Relaxed structures from a DFT study of the perfect 60° dislocation in ZnS (F-43m)

They can include metastable forms and reference structures, such as a clean host or a free molecule. Learned potentials proposed many of the starting structures, and made any amorphous part.

A clean dipole's atoms and cell (144 S and 144 Zn atoms), relaxed in r2SCAN:
288
Lattice="17.8396 -18.744 -0.7508 21.7596 18.744 0.6918 0 0 7.6228" pbc="T T T"
S 23.687 -0.455 -0.044
S 17.152 -0.412 -0.021
S 21.909 -3.542 0.228
Zn 24.11 -2.776 0.233
Zn 17.455 -2.735 0.216
Zn 12.705 0.345 0.24
S 19.554 -16.041 0.292
Zn 21.852 -15.269 0.291
Zn 15.3 -15.203 0.331
S 19.836 -6.642 0.346
Zn 22.038 -5.887 0.342
S 15.294 -3.532 0.293
S 28.833 -3.352 0.35
S 15.428 -12.879 0.408
S 21.996 -12.901 0.367
Zn 24.232 -12.156 0.426
Zn 17.637 -12.09 0.366
S 17.671 -9.753 0.401
S 24.304 -9.782 0.415
Zn 13.318 -8.962 0.447
Zn 19.876 -8.987 0.379
S 13.261 -6.656 0.447
S 26.554 -6.618 0.409
Zn 15.43 -5.855 0.38
S 11.124 -9.709 0.535
Zn 26.522 -9.011 0.489
Zn 28.763 -5.779 0.475
Zn 8.873 -5.927 0.629
Zn 10.95 -2.869 0.595
S 6.688 -6.673 0.697
S 8.822 -3.651 0.738
Zn 31.161 -2.76 0.729
Zn 28.854 0.734 0.728
Zn 4.644 -2.729 0.781
S 5.068 -0.523 0.797
Zn 8.55 0.382 0.846
S 38.332 -0.44 0.935
Zn 34.213 0.457 0.95
S 31.852 -0.4 1.047
Zn 1.041 0.399 0.986
S 8.629 2.717 1.111
S 34.828 2.725 1.084
Zn 30.728 3.79 1.147
Zn 32.914 6.745 1.169
S 10.78 -0.593 1.327
S 28.609 2.935 1.348
S 10.892 5.755 1.348
S 30.707 6.048 1.25
S 13.1 8.956 1.34
Zn 28.473 9.789 1.324
Zn 10.914 3.371 1.403
S 24.194 5.836 1.446
Zn 13.093 6.577 1.42
Zn 26.331 6.714 1.364
S 26.289 9.005 1.391
Zn 15.318 9.722 1.424
S 15.373 12.086 1.422
Zn 24.334 3.523 1.485
S 17.604 5.831 1.494
Zn 19.801 6.602 1.493
S 19.741 8.932 1.464
Zn 21.936 9.725 1.45
S 21.95 12.044 1.484
Zn 17.607 12.842 1.489
Zn 24.143 12.864 1.45
S 24.224 15.162 1.522
S 15.583 2.717 1.583
S 22.197 2.684 1.596
Zn 17.775 3.502 1.596
S 17.768 15.188 1.568
Zn 20.026 15.994 1.577
S 27.124 -0.365 1.755
Zn 22.552 0.371 1.829
S 20.396 -0.431 1.884
Zn 16.136 0.43 1.887
S 14.049 -0.44 2.016
S 18.564 -3.523 2.144
Zn 20.751 -2.755 2.108
S 16.274 -16.051 2.232
Zn 18.534 -15.225 2.199
Zn 18.714 -5.859 2.244
S 25.332 -3.496 2.167
Zn 14.23 -2.759 2.219
Zn 27.549 -2.694 2.184
S 18.692 -12.884 2.269
Zn 20.919 -12.117 2.272
Zn 14.4 -12.041 2.318
S 20.977 -9.763 2.286
Zn 16.586 -8.955 2.307
Zn 23.193 -9.004 2.314
S 16.523 -6.626 2.296
S 23.187 -6.641 2.256
Zn 25.396 -5.865 2.298
S 12.198 -12.799 2.38
S 27.627 -9.822 2.412
S 14.391 -9.727 2.364
S 29.871 -6.595 2.406
Zn 12.178 -5.988 2.391
S 12.148 -3.703 2.381
Zn 10.016 -8.982 2.457
S 9.986 -6.696 2.51
Zn 5.612 -5.886 2.611
Zn 32.114 -5.882 2.576
S 32.258 -3.509 2.647
Zn 7.749 -2.74 2.615
S 5.609 -3.614 2.689
Zn 34.549 -2.76 2.72
S 7.597 -0.489 2.655
Zn 4.494 0.322 2.783
Zn 37.357 0.41 2.83
S 2.019 -0.436 2.856
S 35.054 -0.433 2.884
S 5.096 2.685 2.936
Zn 31.574 0.737 2.968
Zn 7.391 3.394 3
Zn 33.923 3.655 2.993
S 31.695 2.963 3.084
S 7.502 5.788 3.082
Zn 27.482 3.67 3.23
Zn 9.735 6.523 3.234
Zn 29.604 6.757 3.17
S 29.575 9.039 3.22
Zn 11.983 9.751 3.233
S 14.253 5.823 3.346
S 27.437 5.956 3.258
S 16.431 8.944 3.338
Zn 25.194 9.768 3.305
S 10.816 -0.616 3.436
S 12.185 2.632 3.389
S 25.418 2.724 3.406
S 20.915 5.815 3.405
Zn 16.463 6.595 3.391
Zn 23.089 6.617 3.359
S 23.023 8.934 3.354
Zn 18.643 9.716 3.371
S 18.688 12.056 3.392
S 25.187 12.063 3.355
Zn 20.904 12.855 3.399
S 18.916 2.7 3.527
Zn 14.376 3.475 3.454
Zn 21.09 3.492 3.494
S 21.055 15.181 3.473
Zn 23.284 16.035 3.451
Zn 25.854 0.445 3.573
S 23.726 -0.438 3.729
Zn 12.842 0.356 3.835
Zn 19.302 0.386 3.785
S 17.141 -0.403 3.862
S 21.914 -3.536 4.029
Zn 24.113 -2.76 4.035
Zn 17.459 -2.726 4.047
S 19.559 -16.041 4.095
Zn 15.293 -15.208 4.14
Zn 22.041 -5.881 4.149
S 15.427 -12.883 4.212
S 21.999 -12.905 4.173
Zn 24.236 -12.165 4.231
Zn 17.636 -12.092 4.18
S 17.672 -9.754 4.206
S 24.305 -9.787 4.226
Zn 19.877 -8.985 4.189
S 19.838 -6.641 4.15
S 26.554 -6.616 4.22
Zn 15.425 -5.847 4.21
S 15.296 -3.52 4.156
S 28.824 -3.348 4.167
Zn 10.961 -2.847 4.183
Zn 13.314 -8.957 4.291
Zn 26.52 -9.007 4.3
S 13.257 -6.649 4.331
Zn 28.762 -5.772 4.287
S 11.122 -9.716 4.358
Zn 8.877 -5.903 4.408
S 6.697 -6.671 4.499
S 8.833 -3.626 4.463
Zn 31.143 -2.71 4.531
Zn 4.725 -2.686 4.627
S 38.317 -0.443 4.716
Zn 7.763 0.346 4.712
Zn 0.999 0.408 4.707
S 5.201 -0.43 4.799
Zn 34.172 0.45 4.82
Zn 4.028 3.468 4.847
S 31.728 -0.368 4.898
S 8.511 2.646 4.933
S 34.818 2.718 4.891
Zn 30.714 3.756 5.046
Zn 32.907 6.737 4.991
S 28.577 2.924 5.115
S 30.703 6.025 5.066
Zn 28.476 9.792 5.133
Zn 10.837 3.275 5.194
S 10.867 5.696 5.161
Zn 13.068 6.547 5.233
Zn 26.334 6.712 5.169
S 13.091 8.935 5.154
S 26.293 9.004 5.2
Zn 15.309 9.709 5.237
S 15.37 12.074 5.235
Zn 24.347 3.517 5.327
S 17.6 5.819 5.306
S 24.198 5.832 5.263
Zn 19.796 6.6 5.307
S 19.744 8.933 5.277
Zn 21.939 9.735 5.263
S 21.965 12.057 5.301
Zn 17.603 12.837 5.296
Zn 24.159 12.893 5.272
S 15.564 2.7 5.397
S 22.208 2.684 5.413
Zn 17.762 3.482 5.41
S 17.763 15.182 5.37
S 24.279 15.199 5.355
Zn 20.016 15.989 5.374
S 26.892 -0.444 5.533
Zn 22.602 0.372 5.618
S 20.446 -0.434 5.69
Zn 15.943 0.39 5.718
Zn 20.769 -2.759 5.921
S 13.759 -0.406 5.871
Zn 28.706 0.795 5.9
S 16.276 -16.048 6.041
Zn 18.537 -15.236 6.007
S 18.587 -3.529 5.954
S 25.305 -3.525 5.979
Zn 14.15 -2.726 6.032
Zn 27.524 -2.733 6.003
S 18.693 -12.89 6.08
Zn 14.398 -12.066 6.127
Zn 20.92 -12.125 6.081
S 20.972 -9.769 6.097
Zn 16.595 -8.965 6.117
Zn 23.187 -9.012 6.123
S 23.175 -6.651 6.067
S 16.541 -6.639 6.104
Zn 18.727 -5.863 6.054
Zn 25.384 -5.884 6.109
S 14.407 -9.756 6.172
S 27.626 -9.822 6.22
S 29.874 -6.593 6.214
Zn 12.122 -5.815 6.212
S 11.984 -3.482 6.203
Zn 10.024 -8.94 6.266
S 9.971 -6.648 6.319
Zn 5.655 -5.851 6.415
Zn 32.116 -5.872 6.382
S 32.26 -3.498 6.443
Zn 7.897 -2.736 6.441
S 8.772 -0.625 6.447
S 5.728 -3.568 6.507
Zn 34.557 -2.772 6.532
S 1.861 -0.42 6.64
Zn 4.132 0.36 6.622
Zn 37.413 0.404 6.643
S 35.105 -0.455 6.68
S 5.061 2.68 6.763
Zn 7.365 3.405 6.826
Zn 33.908 3.63 6.805
Zn 30.932 0.684 6.867
S 31.717 2.875 6.905
S 7.494 5.792 6.902
S 33.955 5.924 6.883
Zn 9.733 6.522 7.036
Zn 29.613 6.781 6.976
S 29.584 9.061 7.031
Zn 11.983 9.753 7.04
Zn 27.525 3.709 7.061
S 27.443 5.982 7.071
S 16.424 8.931 7.149
Zn 25.207 9.784 7.113
S 12.137 2.567 7.208
S 25.461 2.701 7.231
S 14.238 5.791 7.156
S 20.919 5.819 7.214
Zn 16.449 6.578 7.199
Zn 23.092 6.63 7.166
S 23.033 8.947 7.163
Zn 18.636 9.71 7.181
S 18.678 12.051 7.202
S 25.222 12.084 7.164
Zn 20.892 12.85 7.207
S 18.916 2.701 7.334
Zn 14.344 3.434 7.263
Zn 21.087 3.494 7.301
S 21.027 15.177 7.279
Zn 23.248 16.019 7.251
Zn 25.8 0.379 7.466
Zn 19.31 0.385 7.555

A clean dipole's atoms and cell (144 S and 144 Zn atoms), relaxed in r2SCAN:
288
Lattice="17.9829 -18.7238 -0.8898 21.5462 18.7238 0.3763 0 0 7.6228" pbc="T T T"
S 21.861 -3.5 -0.085
Zn 17.423 -2.714 -0.089
Zn 24.084 -2.704 -0.083
S 15.27 -3.541 0.03
S 28.857 -3.221 0.032
S 19.855 -6.61 0.101
S 26.59 -6.532 0.097
Zn 22.058 -5.827 0.063
Zn 28.806 -5.603 0.139
S 10.519 -0.673 0.12
S 19.68 -15.978 0.197
Zn 15.358 -15.221 0.249
Zn 21.893 -15.169 0.191
S 22.073 -12.839 0.205
Zn 17.687 -12.075 0.245
Zn 24.291 -12.058 0.203
S 17.73 -9.739 0.244
S 24.358 -9.715 0.162
Zn 19.917 -8.945 0.179
Zn 26.576 -8.891 0.178
Zn 15.464 -5.874 0.192
S 15.515 -12.886 0.315
Zn 31.303 -2.557 0.328
Zn 13.367 -9.037 0.366
S 13.313 -6.71 0.372
Zn 11.036 -2.955 0.359
S 11.19 -9.8 0.494
S 38.541 -0.417 0.514
Zn 34.25 0.391 0.533
Zn 8.963 -6.109 0.59
S 32.058 -0.36 0.605
S 6.755 -6.711 0.704
S 8.945 -3.799 0.727
S 34.741 2.701 0.699
Zn 32.739 6.601 0.804
Zn 4.866 -2.698 0.852
Zn 30.557 3.61 0.853
S 30.541 5.938 0.913
Zn 1.212 0.435 1.019
Zn 7.722 0.454 1.03
S 28.383 2.892 1.009
Zn 28.32 9.69 1
S 5.526 -0.399 1.062
S 8.412 2.659 1.101
S 10.748 5.75 1.148
Zn 26.175 6.679 1.056
S 12.969 8.988 1.131
S 26.12 9 1.09
Zn 10.779 3.376 1.179
Zn 24.173 3.531 1.218
S 17.439 5.828 1.242
S 24.012 5.86 1.166
Zn 12.962 6.625 1.194
Zn 19.646 6.613 1.228
S 19.601 8.948 1.204
Zn 21.791 9.746 1.173
Zn 15.198 9.757 1.188
S 15.271 12.097 1.187
S 21.85 12.083 1.214
Zn 17.494 12.87 1.229
Zn 24.028 12.893 1.172
S 15.383 2.706 1.305
S 22.01 2.708 1.319
Zn 17.606 3.496 1.328
S 17.722 15.197 1.298
S 24.229 15.23 1.267
Zn 19.946 16.009 1.303
S 13.599 -0.481 1.372
S 20.222 -0.413 1.533
S 26.74 -0.349 1.482
Zn 15.788 0.389 1.452
Zn 22.405 0.394 1.516
S 18.526 -3.509 1.837
Zn 20.718 -2.718 1.797
Zn 28.771 0.66 1.817
S 25.288 -3.452 1.856
Zn 14.184 -2.758 1.913
Zn 27.544 -2.562 1.871
S 23.2 -6.591 1.979
Zn 18.74 -5.838 2.001
Zn 25.417 -5.781 1.989
S 16.417 -16.016 2.148
Zn 18.599 -15.185 2.107
S 18.777 -12.852 2.146
Zn 20.97 -12.053 2.111
S 21.029 -9.717 2.086
S 27.666 -9.746 2.095
Zn 23.236 -8.929 2.062
S 16.561 -6.636 2.099
S 29.901 -6.502 2.067
Zn 14.444 -12.104 2.229
Zn 16.633 -8.97 2.153
Zn 32.159 -5.797 2.2
S 32.348 -3.475 2.249
S 14.464 -9.775 2.264
Zn 12.221 -5.992 2.286
S 12.103 -3.667 2.256
Zn 34.623 -2.706 2.315
Zn 10.088 -9.099 2.412
S 35.295 -0.434 2.436
Zn 37.492 0.395 2.423
S 10.062 -6.782 2.483
Zn 5.713 -5.92 2.623
Zn 30.942 0.494 2.591
Zn 33.724 3.533 2.615
S 5.808 -3.578 2.744
Zn 7.993 -2.985 2.652
S 31.574 2.826 2.747
S 33.82 5.86 2.699
Zn 29.461 6.656 2.829
S 2.266 -0.381 2.924
Zn 27.366 3.656 2.917
S 29.421 8.978 2.894
S 8.624 -0.674 2.994
Zn 4.469 0.453 2.96
S 5.013 2.746 2.986
Zn 7.276 3.507 3.003
S 7.412 5.839 3.003
S 27.26 5.966 2.954
Zn 9.649 6.614 3.042
Zn 25.046 9.759 3.005
Zn 11.88 9.854 3.024
S 11.985 2.648 3.106
S 25.241 2.758 3.128
S 14.098 5.83 3.113
S 20.744 5.832 3.136
Zn 16.324 6.614 3.141
Zn 22.928 6.63 3.075
S 16.299 8.953 3.098
S 22.87 8.963 3.073
Zn 18.509 9.736 3.11
S 18.582 12.072 3.133
S 25.071 12.089 3.068
Zn 20.778 12.874 3.126
Zn 12.48 0.368 3.176
S 18.727 2.71 3.247
Zn 14.231 3.494 3.188
Zn 20.921 3.501 3.215
S 21.009 15.207 3.203
Zn 23.2 16.04 3.181
S 16.914 -0.411 3.393
S 23.505 -0.413 3.447
Zn 19.109 0.393 3.411
Zn 25.65 0.46 3.36
S 21.861 -3.5 3.726
Zn 17.423 -2.714 3.723
Zn 24.084 -2.704 3.728
S 15.27 -3.541 3.841
S 28.858 -3.222 3.843
S 19.855 -6.61 3.913
S 26.591 -6.532 3.909
Zn 22.058 -5.827 3.875
S 10.519 -0.673 3.931
S 19.68 -15.978 4.008
Zn 21.893 -15.169 4.002
S 22.073 -12.839 4.017
Zn 24.291 -12.058 4.015
S 24.358 -9.715 3.974
Zn 19.917 -8.945 3.99
Zn 26.576 -8.891 3.989
Zn 15.464 -5.874 4.004
Zn 28.806 -5.603 3.95
Zn 15.359 -15.221 4.06
S 15.516 -12.886 4.126
Zn 17.687 -12.075 4.056
S 17.73 -9.739 4.056
Zn 31.304 -2.557 4.139
Zn 13.367 -9.037 4.178
S 13.313 -6.71 4.183
Zn 11.036 -2.955 4.17
S 11.19 -9.8 4.306
S 38.541 -0.417 4.326
Zn 34.255 0.391 4.343
Zn 8.963 -6.109 4.401
S 32.065 -0.362 4.416
S 6.755 -6.711 4.516
S 8.946 -3.799 4.538
S 34.742 2.701 4.511
Zn 32.738 6.601 4.615
Zn 4.866 -2.698 4.663
Zn 30.556 3.61 4.665
S 30.541 5.939 4.724
Zn 1.212 0.435 4.831
Zn 7.722 0.454 4.841
S 28.382 2.892 4.819
Zn 28.32 9.69 4.811
S 5.526 -0.399 4.873
S 8.412 2.659 4.912
Zn 26.175 6.678 4.869
S 12.969 8.988 4.943
S 26.12 9 4.902
Zn 10.778 3.376 4.99
Zn 24.173 3.531 5.029
S 10.748 5.75 4.959
S 24.012 5.86 4.978
Zn 12.962 6.625 5.006
Zn 19.646 6.613 5.04
S 19.601 8.948 5.015
Zn 21.791 9.746 4.984
Zn 15.198 9.758 5
S 15.271 12.097 4.999
S 21.85 12.083 5.025
Zn 17.494 12.871 5.041
Zn 24.028 12.893 4.983
S 15.383 2.706 5.117
S 22.01 2.708 5.13
Zn 17.606 3.496 5.139
S 17.439 5.828 5.053
S 17.722 15.197 5.109
S 24.229 15.23 5.078
Zn 19.946 16.009 5.114
S 13.599 -0.481 5.183
S 20.222 -0.413 5.345
S 26.738 -0.349 5.293
Zn 15.788 0.389 5.263
Zn 22.405 0.394 5.328
S 18.526 -3.509 5.648
Zn 20.718 -2.718 5.608
Zn 28.774 0.656 5.613
S 25.288 -3.452 5.667
Zn 14.184 -2.758 5.725
Zn 27.545 -2.561 5.682
S 23.2 -6.591 5.79
Zn 18.74 -5.838 5.813
Zn 25.417 -5.781 5.801
Zn 18.599 -15.185 5.918
Zn 20.969 -12.053 5.923
S 21.029 -9.717 5.897
S 27.666 -9.746 5.906
Zn 23.236 -8.929 5.874
S 16.561 -6.636 5.91
S 29.901 -6.502 5.879
S 16.417 -16.016 5.959
S 18.777 -12.852 5.958
Zn 14.444 -12.104 6.04
Zn 16.633 -8.97 5.965
Zn 32.158 -5.797 6.012
S 14.463 -9.775 6.075
Zn 12.221 -5.992 6.097
S 12.103 -3.667 6.067
S 32.347 -3.474 6.061
Zn 34.623 -2.706 6.127
Zn 10.088 -9.099 6.223
S 35.294 -0.433 6.249
Zn 37.492 0.395 6.235
S 10.062 -6.782 6.295
Zn 5.713 -5.92 6.435
Zn 30.941 0.491 6.396
Zn 33.723 3.533 6.427
Zn 7.993 -2.986 6.463
S 33.82 5.86 6.51
S 5.808 -3.578 6.555
S 31.573 2.825 6.557
Zn 29.461 6.656 6.641
S 2.266 -0.381 6.735
Zn 27.367 3.653 6.729
S 29.421 8.978 6.705
S 8.624 -0.674 6.806
Zn 4.469 0.453 6.771
S 5.013 2.746 6.797
Zn 7.276 3.507 6.814
S 7.412 5.839 6.814
S 27.261 5.964 6.765
Zn 25.046 9.759 6.816
Zn 11.88 9.854 6.836
S 11.985 2.648 6.918
S 25.241 2.758 6.939
S 14.098 5.83 6.925
S 20.743 5.832 6.947
Zn 9.649 6.614 6.854
Zn 22.928 6.63 6.887
S 16.299 8.953 6.91
S 22.87 8.963 6.885
Zn 18.509 9.736 6.922
S 18.582 12.072 6.944
S 25.071 12.089 6.879
Zn 20.778 12.874 6.937
Zn 12.481 0.368 6.988
Zn 14.231 3.494 6.999
Zn 20.921 3.501 7.027
Zn 16.324 6.614 6.952
S 21.009 15.207 7.014
Zn 23.2 16.04 6.993
S 18.727 2.71 7.059
S 16.914 -0.411 7.204
Zn 19.109 0.393 7.223
Zn 25.652 0.46 7.171
S 23.506 -0.413 7.259

A clean dipole's atoms and cell (144 S and 144 Zn atoms), relaxed in r2SCAN:
288
Lattice="16.5083 -18.6715 -1.9086 23.103 18.6715 1.9173 0 0 7.6228" pbc="T T T"
S 13.755 -14.392 -0.003
S 20.357 -14.392 -0.001
Zn 15.956 -13.614 -0.002
Zn 22.558 -13.614 -0.001
S 15.955 -11.28 -0.001
S 22.557 -11.28 0
Zn 11.554 -10.502 -0.002
Zn 18.156 -10.502 0
Zn 24.758 -10.502 0.001
S 11.553 -8.168 -0.001
S 18.155 -8.168 0
S 24.757 -8.168 0.002
Zn 7.152 -7.39 -0.002
Zn 13.754 -7.39 0
Zn 20.356 -7.39 0.001
Zn 26.958 -7.39 0.003
S 7.151 -5.056 -0.001
S 13.753 -5.056 0
S 20.355 -5.056 0.002
S 26.957 -5.056 0.004
Zn 9.352 -4.278 0
Zn 15.954 -4.278 0.001
Zn 22.556 -4.278 0.003
Zn 29.158 -4.278 0.004
S 2.749 -1.944 -0.001
S 9.351 -1.944 0.001
S 15.953 -1.944 0.002
S 22.555 -1.944 0.004
S 29.157 -1.944 0.005
S 35.759 -1.944 0.007
Zn 4.95 -1.166 0
Zn 11.552 -1.166 0.001
Zn 18.154 -1.166 0.003
Zn 24.756 -1.166 0.005
Zn 31.357 -1.166 0.006
Zn 37.96 -1.166 0.007
Zn 17.057 -16.725 1.903
S 17.056 -14.391 1.904
Zn 12.655 -13.614 1.903
Zn 19.257 -13.614 1.904
S 12.654 -11.28 1.904
S 19.256 -11.28 1.905
Zn 14.855 -10.502 1.905
Zn 21.457 -10.502 1.906
S 8.252 -8.168 1.904
S 14.854 -8.168 1.905
S 21.456 -8.168 1.907
S 28.058 -8.168 1.908
Zn 10.453 -7.39 1.905
Zn 17.055 -7.39 1.906
Zn 23.657 -7.39 1.908
Zn 30.258 -7.39 1.909
S 10.452 -5.056 1.905
S 17.054 -5.056 1.907
S 23.656 -5.056 1.909
S 30.258 -5.056 1.91
Zn 6.051 -4.278 1.905
Zn 12.653 -4.278 1.906
Zn 19.255 -4.278 1.908
Zn 25.857 -4.278 1.909
Zn 32.458 -4.278 1.911
S 6.05 -1.944 1.906
S 12.652 -1.944 1.907
S 19.254 -1.944 1.909
S 25.856 -1.944 1.91
S 32.458 -1.944 1.912
Zn 1.649 -1.166 1.905
Zn 8.251 -1.166 1.906
Zn 14.853 -1.166 1.908
Zn 21.455 -1.166 1.909
Zn 28.056 -1.166 1.911
Zn 34.659 -1.166 1.912
S 1.649 1.168 1.906
S 8.251 1.168 1.907
S 14.852 1.168 1.909
S 21.454 1.168 1.91
S 28.056 1.168 1.912
S 34.658 1.168 1.913
Zn 3.849 1.946 1.907
Zn 10.451 1.946 1.908
Zn 17.053 1.946 1.909
Zn 23.655 1.946 1.911
Zn 30.257 1.946 1.913
Zn 36.859 1.946 1.914
S 10.451 4.28 1.909
S 17.052 4.28 1.91
S 23.654 4.28 1.912
S 30.256 4.28 1.913
Zn 12.651 5.058 1.91
Zn 19.253 5.058 1.911
Zn 25.855 5.058 1.913
Zn 32.457 5.058 1.914
S 12.651 7.392 1.911
S 19.252 7.392 1.912
S 25.854 7.392 1.914
S 32.456 7.392 1.915
Zn 14.851 8.17 1.911
Zn 21.453 8.17 1.913
Zn 28.055 8.17 1.914
S 14.851 10.504 1.912
S 21.452 10.504 1.914
S 28.054 10.504 1.915
Zn 17.051 11.282 1.913
Zn 23.653 11.282 1.914
S 17.051 13.616 1.914
S 23.653 13.616 1.915
Zn 19.251 14.394 1.914
Zn 25.853 14.394 1.916
S 13.755 -14.392 3.809
S 20.357 -14.392 3.81
Zn 15.956 -13.614 3.81
Zn 22.558 -13.614 3.811
S 15.955 -11.28 3.81
S 22.557 -11.28 3.812
Zn 11.554 -10.502 3.81
Zn 18.156 -10.502 3.811
Zn 24.758 -10.502 3.813
S 11.553 -8.168 3.81
S 18.155 -8.168 3.812
S 24.757 -8.168 3.813
Zn 7.152 -7.39 3.81
Zn 13.754 -7.39 3.811
Zn 20.356 -7.39 3.813
Zn 26.958 -7.39 3.814
S 7.151 -5.056 3.811
S 13.753 -5.056 3.812
S 20.355 -5.056 3.814
S 26.957 -5.056 3.815
Zn 9.352 -4.278 3.811
Zn 15.954 -4.278 3.813
Zn 22.556 -4.278 3.814
Zn 29.157 -4.278 3.816
S 2.75 -1.944 3.811
S 9.351 -1.944 3.812
S 15.953 -1.944 3.814
S 22.555 -1.944 3.815
S 29.157 -1.944 3.817
S 35.759 -1.944 3.818
Zn 4.95 -1.166 3.811
Zn 11.552 -1.166 3.813
Zn 18.154 -1.166 3.814
Zn 24.756 -1.166 3.816
Zn 31.358 -1.166 3.817
Zn 37.959 -1.166 3.819
S 4.95 1.168 3.812
S 11.552 1.168 3.814
S 18.153 1.168 3.815
S 24.755 1.168 3.817
S 31.357 1.168 3.818
S 37.959 1.168 3.82
Zn 7.15 1.946 3.813
Zn 13.752 1.946 3.814
Zn 20.354 1.946 3.816
Zn 26.956 1.946 3.818
Zn 33.558 1.946 3.819
S 7.15 4.28 3.814
S 13.751 4.28 3.815
S 20.353 4.28 3.817
S 26.955 4.28 3.818
S 33.557 4.28 3.82
Zn 9.35 5.058 3.814
Zn 15.952 5.058 3.816
Zn 22.554 5.058 3.818
Zn 29.156 5.058 3.819
S 9.35 7.392 3.815
S 15.951 7.392 3.817
S 22.553 7.392 3.819
S 29.155 7.392 3.82
Zn 11.55 8.17 3.816
Zn 18.152 8.17 3.818
Zn 24.754 8.17 3.819
Zn 31.356 8.17 3.821
S 18.152 10.504 3.819
S 24.753 10.504 3.82
Zn 20.352 11.282 3.819
Zn 26.954 11.282 3.821
S 20.352 13.616 3.82
S 26.954 13.616 3.821
Zn 22.552 14.394 3.821
S 22.552 16.728 3.822
Zn 17.057 -16.725 5.714
S 17.056 -14.392 5.715
Zn 12.655 -13.614 5.715
Zn 19.257 -13.614 5.716
S 12.654 -11.28 5.715
S 19.256 -11.28 5.717
Zn 14.855 -10.502 5.716
Zn 21.457 -10.502 5.718
S 8.252 -8.168 5.715
S 14.854 -8.168 5.717
S 21.456 -8.168 5.718
S 28.058 -8.168 5.72
Zn 10.453 -7.39 5.716
Zn 17.055 -7.39 5.718
Zn 23.657 -7.39 5.719
Zn 30.258 -7.39 5.721
S 10.452 -5.056 5.717
S 17.054 -5.056 5.718
S 23.656 -5.056 5.72
S 30.258 -5.056 5.721
Zn 6.051 -4.278 5.716
Zn 12.653 -4.278 5.718
Zn 19.255 -4.278 5.719
Zn 25.857 -4.278 5.721
Zn 32.459 -4.278 5.722
S 6.051 -1.944 5.717
S 12.652 -1.944 5.718
S 19.254 -1.944 5.72
S 25.856 -1.944 5.722
S 32.458 -1.944 5.723
Zn 1.649 -1.166 5.717
Zn 8.251 -1.166 5.718
Zn 14.853 -1.166 5.719
Zn 21.455 -1.166 5.721
Zn 28.057 -1.166 5.723
Zn 34.659 -1.166 5.724
S 1.649 1.168 5.717
S 8.251 1.168 5.719
S 14.852 1.168 5.72
S 21.454 1.168 5.722
S 28.056 1.168 5.723
S 34.658 1.168 5.725
Zn 3.849 1.946 5.718
Zn 10.451 1.946 5.719
Zn 17.053 1.946 5.721
Zn 23.655 1.946 5.723
Zn 30.257 1.946 5.724
Zn 36.859 1.946 5.725
S 10.45 4.28 5.72
S 17.052 4.28 5.722
S 23.654 4.28 5.723
S 30.256 4.28 5.725
Zn 12.651 5.058 5.721
Zn 19.253 5.058 5.723
Zn 25.855 5.058 5.724
Zn 32.457 5.058 5.725
S 12.651 7.392 5.722
S 19.252 7.392 5.723
S 25.854 7.392 5.725
S 32.456 7.392 5.726
Zn 14.851 8.17 5.723
Zn 21.453 8.17 5.724
Zn 28.055 8.17 5.726
S 14.851 10.504 5.723
S 21.452 10.504 5.725
S 28.054 10.504 5.726
Zn 17.051 11.282 5.724
Zn 23.653 11.282 5.726
S 17.051 13.616 5.725
S 23.652 13.616 5.727
Zn 19.251 14.394 5.726
Zn 25.853 14.394 5.727
S 4.95 1.168 7.624
S 11.552 1.168 7.625
S 18.153 1.168 7.627
S 24.755 1.168 7.628
S 31.357 1.168 7.63
S 37.959 1.168 7.631
Zn 7.15 1.946 7.624
Zn 13.752 1.946 7.626
Zn 20.354 1.946 7.627
Zn 26.956 1.946 7.629
Zn 33.558 1.946 7.63
S 7.15 4.28 7.625
S 13.751 4.28 7.627
S 20.353 4.28 7.628
S 26.955 4.28 7.63
S 33.557 4.28 7.631
Zn 9.35 5.058 7.626
Zn 15.952 5.058 7.627
Zn 22.554 5.058 7.629
Zn 29.156 5.058 7.631
S 9.35 7.392 7.627
S 15.951 7.392 7.628
S 22.553 7.392 7.63
S 29.155 7.392 7.631
Zn 11.55 8.17 7.628
Zn 18.152 8.17 7.629
Zn 24.754 8.17 7.631
Zn 31.356 8.17 7.632
S 18.152 10.504 7.63
S 24.753 10.504 7.631
Zn 20.352 11.282 7.631
Zn 26.954 11.282 7.632
S 20.352 13.616 7.632
S 26.954 13.616 7.633
Zn 22.552 14.394 7.632
S 22.552 16.728 7.633
